Relaxed structures: P4/mmm BaNb4O6(001) on F-43m CdSe(110)

3 cells of BaNb4O6(001) on 2 of CdSe(110), with [100] along [1-10]; the film is strained by +3.4% and −2.6% in the plane and −0.1% along its normal. The learned potential PET-MAD placed the film on the substrate, for up to three pairs of terminations. DFT then relaxed up to 6 Å on each side of the interface, with the rest of the substrate held and the rest of the film rigid, and the same atoms of each slab alone.

The interface (6 Ba, 22 Cd, 24 Nb, 36 O and 22 Se atoms), relaxed in r2SCAN+rVV10:
110
Lattice="4.3211 0 0 0 12.2218 0 0 0 51.84" pbc="T T F"
Se 2.166 1.693 6.542
Se 2.166 7.804 6.542
Cd 0.005 0.479 7.273
Cd 0.005 6.59 7.273
Cd 2.165 3.071 8.766
Cd 2.165 9.182 8.766
Se 0.004 4.598 8.936
Se 0.004 10.708 8.936
Se 2.165 1.574 11.003
Se 2.165 7.685 11.003
Cd 0.005 0.041 11.092
Cd 0.005 6.152 11.092
Cd 2.161 3.056 13.198
Se 0 4.583 13.198
Cd 2.161 9.166 13.198
Se 0 10.694 13.198
Cd 0 0 15.358
Se 2.161 1.528 15.358
Cd 0 6.111 15.358
Se 2.161 7.639 15.358
Cd 2.161 3.056 17.519
Se 0 4.583 17.519
Cd 2.161 9.166 17.519
Se 0 10.694 17.519
Cd 0 0 19.68
Se 2.161 1.528 19.68
Cd 0 6.111 19.68
Se 2.161 7.639 19.68
Cd 2.161 3.056 21.84
Se 0 4.583 21.84
Cd 2.161 9.166 21.84
Se 0 10.694 21.84
Se 2.172 1.35 23.892
Cd 0.008 6.264 23.89
Se 2.169 7.787 24.11
Cd 0.011 12.053 24.132
Se 0.022 4.444 25.821
Cd 2.183 2.954 25.936
Cd 2.179 9.279 26.366
Se 0.019 10.813 26.523
Cd 0.032 6.046 27.813
Se 2.19 1.945 28.332
Se 2.192 7.354 28.259
Cd 0.031 0.425 28.586
O 0.031 2.931 30.93
O 2.192 5 30.882
O 0.032 7.039 30.934
O 2.191 9.099 30.926
O 0.03 11.174 30.885
O 2.189 0.909 30.996
Nb 2.194 2.952 30.962
Nb 2.194 7.054 30.98
Nb 2.208 11.101 31.001
Nb 2.195 0.942 33.023
Nb 0.03 2.971 32.967
O 0.033 5.006 33.022
Nb 2.194 5 32.96
Nb 0.031 7.045 32.967
O 0.034 9.087 33.025
Nb 2.194 9.09 32.982
Nb 0.027 11.123 32.971
O 0.034 0.934 33.055
Nb 2.195 2.976 35.024
Nb 2.195 7.038 35.012
Nb 2.196 11.112 35.024
O 2.192 0.934 35.144
O 0.034 2.977 35.117
O 2.193 5.007 35.1
O 0.034 7.041 35.111
O 2.193 9.076 35.113
O 0.035 11.115 35.104
Ba 0.035 0.932 37.088
O 2.196 2.969 37.088
Ba 0.035 5.006 37.088
O 2.196 7.043 37.088
Ba 0.035 9.08 37.088
O 2.196 11.117 37.088
O 2.195 0.932 39.067
O 0.035 2.969 39.081
O 2.195 5.006 39.067
O 0.035 7.043 39.081
O 2.195 9.08 39.067
O 0.035 11.117 39.081
Nb 2.196 2.969 39.166
Nb 2.196 7.043 39.166
Nb 2.196 11.117 39.166
O 0.036 0.93 41.2
Nb 2.197 0.934 41.178
Nb 0.027 2.967 41.176
O 0.036 5.004 41.2
Nb 2.197 5.008 41.178
Nb 0.027 7.041 41.176
O 0.036 9.078 41.2
Nb 2.197 9.082 41.178
Nb 0.027 11.115 41.176
Nb 2.196 2.969 43.213
Nb 2.196 7.043 43.213
Nb 2.196 11.117 43.213
O 2.191 0.931 43.312
O 0.034 2.97 43.302
O 2.191 5.005 43.312
O 0.034 7.044 43.302
O 2.191 9.079 43.312
O 0.034 11.118 43.302
Ba 0.036 0.933 45.136
Ba 0.036 5.007 45.136
Ba 0.036 9.081 45.136
O 2.194 2.97 45.249
O 2.194 7.044 45.249
O 2.194 11.118 45.249

The strained slab of P4/mmm BaNb4O6(001) alone (6 Ba, 24 Nb and 36 O atoms), relaxed in r2SCAN+rVV10:
66
Lattice="4.3211 0 0 0 12.2218 0 0 0 28" pbc="T T F"
O 2.195 0.907 6.84
O 2.195 4.981 6.84
O 2.195 9.055 6.84
O 0.035 2.943 6.876
O 0.035 7.017 6.875
O 0.035 11.089 6.876
Nb 2.207 2.945 6.968
Nb 2.205 7.018 6.968
Nb 2.204 11.092 6.968
Nb 2.198 0.907 8.91
Nb 0.033 2.944 8.907
Nb 2.198 4.981 8.91
Nb 0.033 7.018 8.907
Nb 2.198 9.055 8.91
Nb 0.032 11.092 8.907
O 0.037 0.907 8.969
O 0.037 4.981 8.969
O 0.037 9.055 8.969
O 2.197 0.907 11.042
Nb 2.199 2.944 10.962
O 2.197 4.981 11.042
Nb 2.199 7.018 10.962
O 2.197 9.055 11.042
Nb 2.199 11.092 10.962
O 0.038 2.943 11.052
O 0.038 7.017 11.052
O 0.038 11.091 11.052
Ba 0.038 0.906 13.02
O 2.199 2.943 13.02
Ba 0.038 4.98 13.02
O 2.199 7.017 13.02
Ba 0.038 9.054 13.02
O 2.199 11.091 13.02
O 2.198 0.906 14.999
O 0.038 2.943 15.013
O 2.198 4.98 14.999
O 0.038 7.017 15.013
O 2.198 9.054 14.999
O 0.038 11.091 15.013
Nb 2.199 2.943 15.098
Nb 2.199 7.017 15.098
Nb 2.199 11.091 15.098
O 0.039 0.904 17.132
Nb 2.201 0.908 17.11
Nb 0.03 2.941 17.108
O 0.039 4.978 17.132
Nb 2.201 4.982 17.11
Nb 0.03 7.015 17.108
O 0.039 9.052 17.132
Nb 2.201 9.056 17.11
Nb 0.03 11.089 17.108
Nb 2.199 2.943 19.145
Nb 2.199 7.017 19.145
Nb 2.199 11.091 19.145
O 2.194 0.905 19.243
O 0.037 2.944 19.234
O 2.194 4.979 19.243
O 0.037 7.018 19.234
O 2.194 9.053 19.243
O 0.037 11.092 19.234
Ba 0.039 0.908 21.068
Ba 0.039 4.981 21.068
Ba 0.039 9.055 21.068
O 2.197 2.944 21.181
O 2.197 7.018 21.181
O 2.197 11.092 21.181

The interface (6 Ba, 22 Cd, 24 Nb, 36 O and 22 Se atoms), relaxed in r2SCAN+rVV10:
110
Lattice="4.3211 0 0 0 12.2218 0 0 0 53.76" pbc="T T F"
Se 2.166 1.693 7.432
Se 2.166 7.804 7.432
Cd 0.005 0.479 8.164
Cd 0.005 6.59 8.164
Cd 2.165 3.071 9.657
Cd 2.165 9.182 9.657
Se 0.004 4.598 9.826
Se 0.004 10.708 9.826
Se 2.165 1.574 11.894
Se 2.165 7.685 11.894
Cd 0.005 0.041 11.983
Cd 0.005 6.152 11.983
Cd 2.161 3.056 14.088
Se 0 4.583 14.088
Cd 2.161 9.166 14.088
Se 0 10.694 14.088
Cd 0 0 16.249
Se 2.161 1.528 16.249
Cd 0 6.111 16.249
Se 2.161 7.639 16.249
Cd 2.161 3.056 18.41
Se 0 4.583 18.41
Cd 2.161 9.166 18.41
Se 0 10.694 18.41
Cd 0 0 20.57
Se 2.161 1.528 20.57
Cd 0 6.111 20.57
Se 2.161 7.639 20.57
Cd 2.161 3.056 22.731
Se 0 4.583 22.731
Cd 2.161 9.166 22.731
Se 0 10.694 22.731
Cd 0.005 0.045 24.816
Se 2.166 7.566 24.821
Se 2.166 1.579 24.934
Cd 0.006 6.036 24.97
Cd 2.171 9.121 26.918
Cd 2.172 3.237 26.999
Se 0.01 10.666 26.955
Se 0.011 4.694 27.287
Cd 0.016 0.512 28.471
Se 2.177 7.645 29.053
Se 2.176 1.699 29.233
Cd 0.017 6.266 29.579
O 0.019 5.914 31.807
O 0.019 1.941 32.035
Ba 2.18 3.905 31.974
O 0.02 10.157 32.032
Ba 2.18 8.152 32.123
Ba 2.18 12.127 32.054
O 2.18 1.952 33.929
O 0.02 3.986 33.916
O 2.18 6.01 33.889
O 0.02 8.058 33.908
O 2.18 10.125 33.948
Nb 0.02 1.953 33.994
Nb 0.02 6.008 33.97
Nb 0.02 10.116 34.012
O 0.02 12.145 33.955
Nb 0.02 4.005 36.038
O 2.18 3.992 36.03
Nb 2.18 6.025 36.013
Nb 0.02 8.046 36.034
O 2.18 8.061 36.02
O 2.18 12.14 36.044
Nb 2.18 1.956 36.054
Nb 2.18 10.101 36.059
Nb 0.02 12.142 36.065
Nb 0.02 1.954 38.057
O 2.181 1.953 38.139
Nb 0.02 6.027 38.057
O 2.181 6.027 38.139
Nb 0.02 10.101 38.057
O 2.181 10.101 38.139
O 0.019 3.99 38.156
O 0.019 8.064 38.156
O 0.019 12.138 38.156
O 0.021 1.954 40.134
Ba 2.18 3.991 40.133
O 0.021 6.028 40.134
Ba 2.18 8.065 40.133
O 0.021 10.102 40.134
Ba 2.18 12.139 40.133
O 2.18 1.951 42.104
O 0.019 3.991 42.103
O 2.18 6.025 42.104
O 0.019 8.065 42.103
O 2.18 10.099 42.104
O 0.019 12.139 42.103
Nb 0.022 1.954 42.18
Nb 0.022 6.028 42.18
Nb 0.022 10.102 42.18
Nb 0.022 3.987 44.249
O 2.183 3.99 44.161
Nb 0.022 8.061 44.249
O 2.183 8.063 44.161
Nb 0.022 12.135 44.249
O 2.183 12.137 44.161
Nb 2.177 1.952 44.265
Nb 2.177 6.026 44.265
Nb 2.177 10.1 44.265
Nb 0.03 1.96 46.189
Nb 0.03 6.034 46.189
Nb 0.03 10.108 46.189
O 2.175 1.954 46.292
O 0.013 3.994 46.334
O 2.175 6.028 46.292
O 0.013 8.068 46.334
O 2.175 10.102 46.292
O 0.013 12.142 46.334

The strained slab of P4/mmm BaNb4O6(001) alone (6 Ba, 24 Nb and 36 O atoms), relaxed in r2SCAN+rVV10:
66
Lattice="4.3211 0 0 0 12.2218 0 0 0 28" pbc="T T F"
O 0.022 1.967 6.817
O 0.019 6.04 6.817
O 0.022 10.114 6.817
Ba 2.183 4.003 6.96
Ba 2.183 8.078 6.96
Ba 2.184 12.15 6.96
Nb 0.025 1.966 8.846
O 2.185 1.966 8.763
O 0.027 4.003 8.769
Nb 0.025 6.04 8.846
O 2.184 6.04 8.763
O 0.027 8.077 8.769
Nb 0.025 10.114 8.847
O 2.185 10.114 8.763
O 0.026 12.151 8.769
Nb 2.193 1.966 10.896
Nb 0.025 4.002 10.896
O 2.185 4.003 10.877
Nb 2.197 6.04 10.896
Nb 0.025 8.077 10.896
O 2.185 8.077 10.877
Nb 2.193 10.114 10.896
Nb 0.025 12.15 10.896
O 2.185 12.151 10.877
Nb 0.025 1.966 12.904
Nb 0.025 6.04 12.904
Nb 0.025 10.114 12.904
O 2.186 1.966 12.986
O 0.024 4.003 13.003
O 2.186 6.04 12.986
O 0.024 8.077 13.003
O 2.186 10.114 12.986
O 0.024 12.151 13.003
O 0.026 1.966 14.981
Ba 2.186 4.003 14.981
O 0.026 6.04 14.981
Ba 2.186 8.077 14.981
O 0.026 10.114 14.981
Ba 2.186 12.151 14.981
Nb 0.028 1.966 17.027
O 2.186 1.963 16.952
O 0.024 4.004 16.951
Nb 0.028 6.04 17.027
O 2.186 6.037 16.952
O 0.024 8.078 16.951
Nb 0.028 10.114 17.027
O 2.186 10.111 16.952
O 0.024 12.151 16.951
O 2.189 4.002 19.009
O 2.189 8.076 19.009
O 2.189 12.15 19.009
Nb 2.183 1.965 19.112
Nb 0.028 3.999 19.097
Nb 2.183 6.039 19.112
Nb 0.028 8.073 19.097
Nb 2.183 10.113 19.112
Nb 0.028 12.147 19.097
Nb 0.035 1.973 21.037
Nb 0.035 6.047 21.037
Nb 0.035 10.121 21.037
O 2.18 1.967 21.14
O 2.18 6.041 21.14
O 2.18 10.115 21.14
O 0.018 4.007 21.181
O 0.018 8.081 21.181
O 0.018 12.155 21.181
